Relaxed structures from a DFT study of Ni(dmap)2 adsorbed on Ni(111)

They can include metastable forms and reference structures, such as a clean host or a free molecule. Learned potentials proposed many of the starting structures, and made any amorphous part.

A slab (C10H24N2Ni101O2, net moment 64.7 μB), relaxed in rev-vdW-DF2 with the first 50 atoms held:
139
Lattice="12.3637 0 0 -6.1818 10.7072 0 0 0 25" pbc="T T F"
Ni 0 0 6
Ni 2.473 0 6
Ni 4.946 0 6
Ni 7.418 0 6
Ni 9.891 0 6
Ni -1.236 2.141 6
Ni 1.236 2.141 6
Ni 3.709 2.141 6
Ni 6.182 2.141 6
Ni 8.655 2.141 6
Ni -2.473 4.283 6
Ni 0 4.283 6
Ni 2.473 4.283 6
Ni 4.946 4.283 6
Ni 7.418 4.283 6
Ni -3.709 6.424 6
Ni -1.236 6.424 6
Ni 1.236 6.424 6
Ni 3.709 6.424 6
Ni 6.182 6.424 6
Ni -4.946 8.566 6
Ni -2.473 8.566 6
Ni 0 8.566 6
Ni 2.473 8.566 6
Ni 4.946 8.566 6
Ni 0 1.428 8.019
Ni 2.473 1.428 8.019
Ni 4.946 1.428 8.019
Ni 7.418 1.428 8.019
Ni 9.891 1.428 8.019
Ni -1.236 3.569 8.019
Ni 1.236 3.569 8.019
Ni 3.709 3.569 8.019
Ni 6.182 3.569 8.019
Ni 8.655 3.569 8.019
Ni -2.473 5.71 8.019
Ni 0 5.71 8.019
Ni 2.473 5.71 8.019
Ni 4.946 5.71 8.019
Ni 7.418 5.71 8.019
Ni -3.709 7.852 8.019
Ni -1.236 7.852 8.019
Ni 1.236 7.852 8.019
Ni 3.709 7.852 8.019
Ni 6.182 7.852 8.019
Ni -4.946 9.993 8.019
Ni -2.473 9.993 8.019
Ni 0 9.993 8.019
Ni 2.473 9.993 8.019
Ni 4.946 9.993 8.019
Ni 1.234 0.71 10.03
Ni 3.713 0.712 10.032
Ni 11.121 0.707 10.029
Ni 4.945 2.849 10.023
Ni 0.003 2.854 10.025
Ni 2.474 2.853 10.026
Ni 7.415 2.854 10.02
Ni 9.891 2.855 10.019
Ni -1.233 4.997 10.03
Ni 1.239 4.997 10.026
Ni 3.708 4.997 10.022
Ni 6.178 4.998 10.025
Ni 8.655 4.998 10.03
Ni -2.472 7.141 10.031
Ni 0.001 7.144 10.022
Ni 2.474 7.15 10.027
Ni 7.42 7.141 10.027
Ni -3.714 9.281 10.033
Ni -1.236 9.282 10.029
Ni 6.203 0.699 10.071
Ni 8.647 0.704 10.063
Ni 4.945 7.156 10.057
Ni 1.241 9.297 10.068
Ni 3.72 9.273 10.064
Ni 6.162 9.267 10.072
Ni 0.013 0.015 12.016
Ni 2.471 0.004 12.035
Ni 1.238 2.147 12.026
Ni 3.701 2.144 12.027
Ni -1.236 2.153 11.999
Ni 6.163 2.161 12.008
Ni 8.654 2.178 11.999
Ni -2.471 4.295 12.028
Ni -0.002 4.285 12.029
Ni 2.467 4.275 12.027
Ni 4.941 4.28 12.021
Ni 7.416 4.293 12.023
Ni -3.703 6.425 12.03
Ni -1.242 6.424 12.026
Ni 1.227 6.42 11.999
Ni 3.699 6.395 11.999
Ni 6.2 6.414 12.008
Ni -4.935 8.564 12.03
Ni -2.48 8.566 12.035
Ni -0.023 8.561 12.015
Ni -1.255 10.706 12.03
Ni 9.903 0.002 12.051
Ni 2.462 8.564 12.05
Ni 7.408 0.016 12.254
Ni 4.949 8.557 12.254
O 7.727 0.027 14.202
H 10.494 1.889 14.152
H 8.334 2.029 14.153
H 4.012 6.548 14.153
H 1.853 6.689 14.153
O 4.619 8.549 14.199
Ni 3.083 9.642 14.183
H 5.864 1.927 14.427
H 6.481 6.645 14.425
H -0.48 0.884 14.652
H 0.464 7.694 14.655
C 7.886 1.288 14.866
C 4.461 7.288 14.865
C 10.993 1.418 15.015
C 1.354 7.16 15.016
C 6.528 1.813 15.302
C 5.819 6.763 15.3
N 10.086 0.472 15.682
H -1.056 2.221 15.714
H 1.041 6.358 15.716
N 2.263 8.107 15.681
H 6.625 2.8 15.781
H 5.72 5.777 15.782
H 6.049 1.111 16.003
H 6.301 7.465 15.999
C 8.824 1.137 16.06
C 3.524 7.442 16.06
H 9.023 2.136 16.502
H 3.325 6.444 16.504
H 0.682 9.213 16.507
H 5.487 10.077 16.509
H 8.327 0.526 16.827
H 4.022 8.054 16.825
C 1.545 8.625 16.852
C 4.623 10.663 16.853
H 11.169 0.786 17.491
H 1.179 7.797 17.491
H 2.195 9.262 17.459
H 3.974 10.026 17.462

A slab (C10H24N2Ni101O2, net moment 64.4 μB), relaxed in rev-vdW-DF2 with the first 50 atoms held:
139
Lattice="12.3637 0 0 -6.1818 10.7072 0 0 0 25" pbc="T T F"
Ni 0 0 6
Ni 2.473 0 6
Ni 4.946 0 6
Ni 7.418 0 6
Ni 9.891 0 6
Ni -1.236 2.141 6
Ni 1.236 2.141 6
Ni 3.709 2.141 6
Ni 6.182 2.141 6
Ni 8.655 2.141 6
Ni -2.473 4.283 6
Ni 0 4.283 6
Ni 2.473 4.283 6
Ni 4.946 4.283 6
Ni 7.418 4.283 6
Ni -3.709 6.424 6
Ni -1.236 6.424 6
Ni 1.236 6.424 6
Ni 3.709 6.424 6
Ni 6.182 6.424 6
Ni -4.946 8.566 6
Ni -2.473 8.566 6
Ni 0 8.566 6
Ni 2.473 8.566 6
Ni 4.946 8.566 6
Ni 0 1.428 8.019
Ni 2.473 1.428 8.019
Ni 4.946 1.428 8.019
Ni 7.418 1.428 8.019
Ni 9.891 1.428 8.019
Ni -1.236 3.569 8.019
Ni 1.236 3.569 8.019
Ni 3.709 3.569 8.019
Ni 6.182 3.569 8.019
Ni 8.655 3.569 8.019
Ni -2.473 5.71 8.019
Ni 0 5.71 8.019
Ni 2.473 5.71 8.019
Ni 4.946 5.71 8.019
Ni 7.418 5.71 8.019
Ni -3.709 7.852 8.019
Ni -1.236 7.852 8.019
Ni 1.236 7.852 8.019
Ni 3.709 7.852 8.019
Ni 6.182 7.852 8.019
Ni -4.946 9.993 8.019
Ni -2.473 9.993 8.019
Ni 0 9.993 8.019
Ni 2.473 9.993 8.019
Ni 4.946 9.993 8.019
Ni 1.237 0.717 10.022
Ni 3.711 0.724 10.031
Ni 8.654 0.714 10.026
Ni 11.128 0.714 10.029
Ni 0.001 2.858 10.022
Ni 9.887 2.857 10.028
Ni -1.232 4.997 10.026
Ni 6.173 4.991 10.027
Ni 8.652 4.995 10.026
Ni -2.471 7.137 10.025
Ni 0.002 7.134 10.027
Ni 2.473 7.136 10.025
Ni 4.943 7.135 10.023
Ni 7.42 7.137 10.025
Ni -3.706 9.278 10.025
Ni -1.235 9.283 10.028
Ni 1.233 9.281 10.03
Ni 3.708 9.277 10.03
Ni 6.184 9.278 10.031
Ni 6.182 0.735 10.064
Ni 4.957 2.849 10.064
Ni 7.401 2.846 10.059
Ni 2.477 2.871 10.062
Ni 1.258 4.986 10.066
Ni 3.701 4.984 10.068
Ni 1.212 2.126 12.008
Ni 8.67 2.14 12.015
Ni 11.121 2.137 12.024
Ni -2.477 4.289 12.024
Ni -0.025 4.281 12.016
Ni 7.431 4.305 12.008
Ni -3.708 6.431 12.028
Ni -1.245 6.431 12.022
Ni 1.227 6.444 12.016
Ni 6.183 6.435 12.003
Ni 3.707 6.451 12.012
Ni -2.478 8.56 12.026
Ni -0.005 8.564 12.032
Ni 2.47 8.572 12.032
Ni 4.945 8.573 12.027
Ni 7.415 8.567 12.029
Ni -3.72 10.7 12.003
Ni -1.246 10.685 12.011
Ni 1.244 10.692 12.016
Ni 3.714 10.702 12.024
Ni 6.175 10.703 12.029
Ni 3.697 2.136 12.051
Ni 4.959 4.288 12.053
Ni 6.197 2.138 12.239
Ni 2.448 4.285 12.24
H 2.939 0.39 14.118
H 5.717 6.037 14.128
O 5.862 2.121 14.154
Ni 4.323 3.214 14.184
O 2.782 4.303 14.157
H 8.695 2.192 14.269
H -0.051 4.229 14.269
H 1.411 2.072 14.353
H 7.238 4.348 14.36
H 7.965 0.683 14.892
H 0.679 5.735 14.898
C 8.099 1.755 15.096
C 0.545 4.663 15.099
C 3.17 0.461 15.195
C 6.757 2.449 15.227
C 1.887 3.969 15.228
C 5.478 5.96 15.203
H 4.195 0.091 15.342
C 1.762 2.455 15.333
C 6.883 3.962 15.337
H 4.452 6.329 15.344
N 3.084 1.862 15.625
N 5.56 4.555 15.626
H 6.187 6.597 15.769
H -3.724 10.527 15.752
H 8.684 1.871 16.023
H -0.04 4.543 16.025
H 6.268 2.064 16.148
H 1.015 2.157 16.097
H 7.627 4.258 16.105
H 2.374 4.351 16.151
C 3.328 1.892 17.074
C 5.308 4.517 17.073
H 4.345 1.539 17.288
H 4.29 4.872 17.283
H 3.205 2.905 17.47
H 5.427 3.502 17.464
H 2.613 1.225 17.598
H 6.021 5.181 17.604

A slab (C10H24N2Ni101O2, net moment 64.6 μB), relaxed in rev-vdW-DF2 with the first 50 atoms held:
139
Lattice="12.3637 0 0 -6.1818 10.7072 0 0 0 25" pbc="T T F"
Ni 0 0 6
Ni 2.473 0 6
Ni 4.946 0 6
Ni 7.418 0 6
Ni 9.891 0 6
Ni -1.236 2.141 6
Ni 1.236 2.141 6
Ni 3.709 2.141 6
Ni 6.182 2.141 6
Ni 8.655 2.141 6
Ni -2.473 4.283 6
Ni 0 4.283 6
Ni 2.473 4.283 6
Ni 4.946 4.283 6
Ni 7.418 4.283 6
Ni -3.709 6.424 6
Ni -1.236 6.424 6
Ni 1.236 6.424 6
Ni 3.709 6.424 6
Ni 6.182 6.424 6
Ni -4.946 8.566 6
Ni -2.473 8.566 6
Ni 0 8.566 6
Ni 2.473 8.566 6
Ni 4.946 8.566 6
Ni 0 1.428 8.019
Ni 2.473 1.428 8.019
Ni 4.946 1.428 8.019
Ni 7.418 1.428 8.019
Ni 9.891 1.428 8.019
Ni -1.236 3.569 8.019
Ni 1.236 3.569 8.019
Ni 3.709 3.569 8.019
Ni 6.182 3.569 8.019
Ni 8.655 3.569 8.019
Ni -2.473 5.71 8.019
Ni 0 5.71 8.019
Ni 2.473 5.71 8.019
Ni 4.946 5.71 8.019
Ni 7.418 5.71 8.019
Ni -3.709 7.852 8.019
Ni -1.236 7.852 8.019
Ni 1.236 7.852 8.019
Ni 3.709 7.852 8.019
Ni 6.182 7.852 8.019
Ni -4.946 9.993 8.019
Ni -2.473 9.993 8.019
Ni 0 9.993 8.019
Ni 2.473 9.993 8.019
Ni 4.946 9.993 8.019
Ni 1.239 0.708 10.027
Ni 3.708 0.712 10.023
Ni 6.181 0.712 10.022
Ni 8.656 0.711 10.026
Ni 11.129 0.712 10.024
Ni 0 2.855 10.02
Ni 2.469 2.856 10.025
Ni 4.946 2.855 10.03
Ni 7.421 2.855 10.031
Ni 9.893 2.854 10.025
Ni -1.237 5.006 10.024
Ni 3.71 4.998 10.028
Ni 6.183 4.998 10.032
Ni 8.655 5.002 10.026
Ni 4.942 7.14 10.031
Ni 7.419 7.139 10.028
Ni 1.226 9.273 10.033
Ni 3.707 9.277 10.028
Ni 6.186 9.279 10.029
Ni 1.238 5.017 10.055
Ni 0.009 7.134 10.06
Ni 2.457 7.13 10.063
Ni -2.471 7.154 10.068
Ni -3.689 9.267 10.069
Ni -1.248 9.268 10.064
Ni 2.462 0.022 12.018
Ni 4.95 0.03 12.005
Ni 7.418 0.011 12.007
Ni 9.893 0.007 12.026
Ni 12.353 0.003 12.022
Ni 1.231 2.146 12.024
Ni 8.651 2.142 12.03
Ni 11.123 2.135 12.023
Ni 3.708 2.154 12.025
Ni 6.182 2.151 12.03
Ni -0.008 4.257 11.993
Ni 2.483 4.271 12.01
Ni 4.948 4.283 12.031
Ni 7.411 4.281 12.032
Ni 9.879 4.276 12.002
Ni -1.248 6.404 12.04
Ni 3.721 6.422 12.023
Ni 6.174 6.424 12.034
Ni 8.629 6.412 12.021
Ni 2.486 8.586 12.012
Ni 4.943 8.57 12.032
Ni 7.397 8.563 12.019
Ni -0.007 8.572 12.059
Ni 1.246 6.426 12.215
Ni -2.484 8.588 12.255
O 1.001 6.597 14.143
H 1.298 9.841 14.13
H 2.673 0.235 14.182
H -1.176 4.307 14.236
Ni -0.693 7.413 14.175
O -2.334 8.351 14.183
H -0.886 10.549 14.267
H 0.927 4.529 14.419
H 3.278 5.282 14.614
H -2.783 4.928 14.68
H -4.533 9.643 14.873
C 1.159 5.45 14.997
C -3.63 10.248 15.041
C -1.787 4.676 15.073
C -2.411 9.36 15.204
C 1.304 9.745 15.23
C -1.109 10.149 15.279
C 2.599 5.373 15.477
H 2.08 9.011 15.493
H 7.746 0.024 15.669
N -1.181 5.872 15.683
N -0.002 9.268 15.693
H -1.885 3.864 15.823
H 2.404 0.16 15.94
H 4.976 0.314 15.961
H 2.87 6.283 16.035
H 2.75 4.493 16.122
C 0.186 5.58 16.162
H -2.535 8.809 16.157
H -3.029 6.585 16.382
H 0.197 4.654 16.774
C -2.057 6.278 16.79
H 0.503 6.418 16.802
C 0.045 9.178 17.155
H -1.61 7.108 17.344
H -2.217 5.435 17.491
H 0.777 8.418 17.465
H -0.938 8.921 17.567
H 0.351 10.149 17.597

A slab (C10H24N2Ni101O2, net moment 64.6 μB), relaxed in rev-vdW-DF2 with the first 50 atoms held:
139
Lattice="12.3637 0 0 -6.1818 10.7072 0 0 0 25" pbc="T T F"
Ni 0 0 6
Ni 2.473 0 6
Ni 4.946 0 6
Ni 7.418 0 6
Ni 9.891 0 6
Ni -1.236 2.141 6
Ni 1.236 2.141 6
Ni 3.709 2.141 6
Ni 6.182 2.141 6
Ni 8.655 2.141 6
Ni -2.473 4.283 6
Ni 0 4.283 6
Ni 2.473 4.283 6
Ni 4.946 4.283 6
Ni 7.418 4.283 6
Ni -3.709 6.424 6
Ni -1.236 6.424 6
Ni 1.236 6.424 6
Ni 3.709 6.424 6
Ni 6.182 6.424 6
Ni -4.946 8.566 6
Ni -2.473 8.566 6
Ni 0 8.566 6
Ni 2.473 8.566 6
Ni 4.946 8.566 6
Ni 0 1.428 8.019
Ni 2.473 1.428 8.019
Ni 4.946 1.428 8.019
Ni 7.418 1.428 8.019
Ni 9.891 1.428 8.019
Ni -1.236 3.569 8.019
Ni 1.236 3.569 8.019
Ni 3.709 3.569 8.019
Ni 6.182 3.569 8.019
Ni 8.655 3.569 8.019
Ni -2.473 5.71 8.019
Ni 0 5.71 8.019
Ni 2.473 5.71 8.019
Ni 4.946 5.71 8.019
Ni 7.418 5.71 8.019
Ni -3.709 7.852 8.019
Ni -1.236 7.852 8.019
Ni 1.236 7.852 8.019
Ni 3.709 7.852 8.019
Ni 6.182 7.852 8.019
Ni -4.946 9.993 8.019
Ni -2.473 9.993 8.019
Ni 0 9.993 8.019
Ni 2.473 9.993 8.019
Ni 4.946 9.993 8.019
Ni 1.239 0.708 10.027
Ni 3.708 0.712 10.023
Ni 6.181 0.712 10.022
Ni 8.656 0.711 10.026
Ni 11.129 0.711 10.024
Ni 0 2.855 10.02
Ni 2.469 2.856 10.025
Ni 4.947 2.855 10.03
Ni 7.421 2.855 10.031
Ni 9.893 2.854 10.025
Ni -1.237 5.005 10.023
Ni 3.71 4.998 10.027
Ni 6.183 4.998 10.032
Ni 8.655 5.002 10.025
Ni 4.942 7.14 10.031
Ni 7.419 7.139 10.028
Ni 1.226 9.272 10.033
Ni 3.706 9.276 10.028
Ni 6.186 9.278 10.029
Ni 1.237 5.017 10.055
Ni 0.009 7.133 10.061
Ni 2.456 7.129 10.064
Ni -2.471 7.154 10.067
Ni -3.689 9.267 10.069
Ni -1.248 9.267 10.064
Ni 2.462 0.022 12.018
Ni 4.951 0.03 12.005
Ni 7.418 0.011 12.006
Ni 9.893 0.007 12.025
Ni 12.353 0.003 12.022
Ni 1.231 2.145 12.023
Ni 8.651 2.141 12.03
Ni 11.123 2.134 12.023
Ni 3.708 2.153 12.024
Ni 6.182 2.151 12.03
Ni -0.008 4.256 11.992
Ni 2.484 4.271 12.009
Ni 4.949 4.283 12.031
Ni 7.411 4.28 12.032
Ni 9.879 4.275 12.001
Ni -1.249 6.404 12.04
Ni 3.72 6.422 12.024
Ni 6.173 6.423 12.034
Ni 8.629 6.412 12.02
Ni 2.485 8.585 12.012
Ni 4.943 8.57 12.032
Ni 7.396 8.563 12.02
Ni -0.007 8.569 12.06
Ni 1.244 6.425 12.22
Ni -2.485 8.588 12.256
H 1.31 9.815 14.123
H 2.699 0.251 14.181
H -1.253 4.307 14.222
O 0.984 6.569 14.15
Ni -0.699 7.407 14.178
O -2.335 8.356 14.184
H -0.866 10.542 14.27
H 0.852 4.499 14.388
H 3.225 5.181 14.594
H -2.845 4.961 14.677
H -4.52 9.672 14.877
C 1.111 5.404 14.983
C -3.611 10.266 15.041
C -1.853 4.684 15.064
C -2.401 9.365 15.205
C 1.319 9.704 15.221
C -1.09 10.139 15.279
C 2.549 5.275 15.459
H 2.084 8.955 15.472
N -1.219 5.862 15.681
N 0.007 9.239 15.682
H 1.593 10.68 15.672
H -1.967 3.869 15.808
H 2.432 0.183 15.94
H 5.01 0.299 15.969
H 2.846 6.166 16.035
H 2.674 4.379 16.087
C 0.143 5.537 16.151
H -2.531 8.815 16.157
H -3.05 6.605 16.394
H 0.138 4.602 16.751
C -2.082 6.275 16.795
H 0.478 6.359 16.802
C 0.059 9.136 17.144
H -1.617 7.091 17.355
H 0.779 8.362 17.444
H -2.256 5.429 17.489
H -0.927 8.892 17.557
H 0.382 10.098 17.591
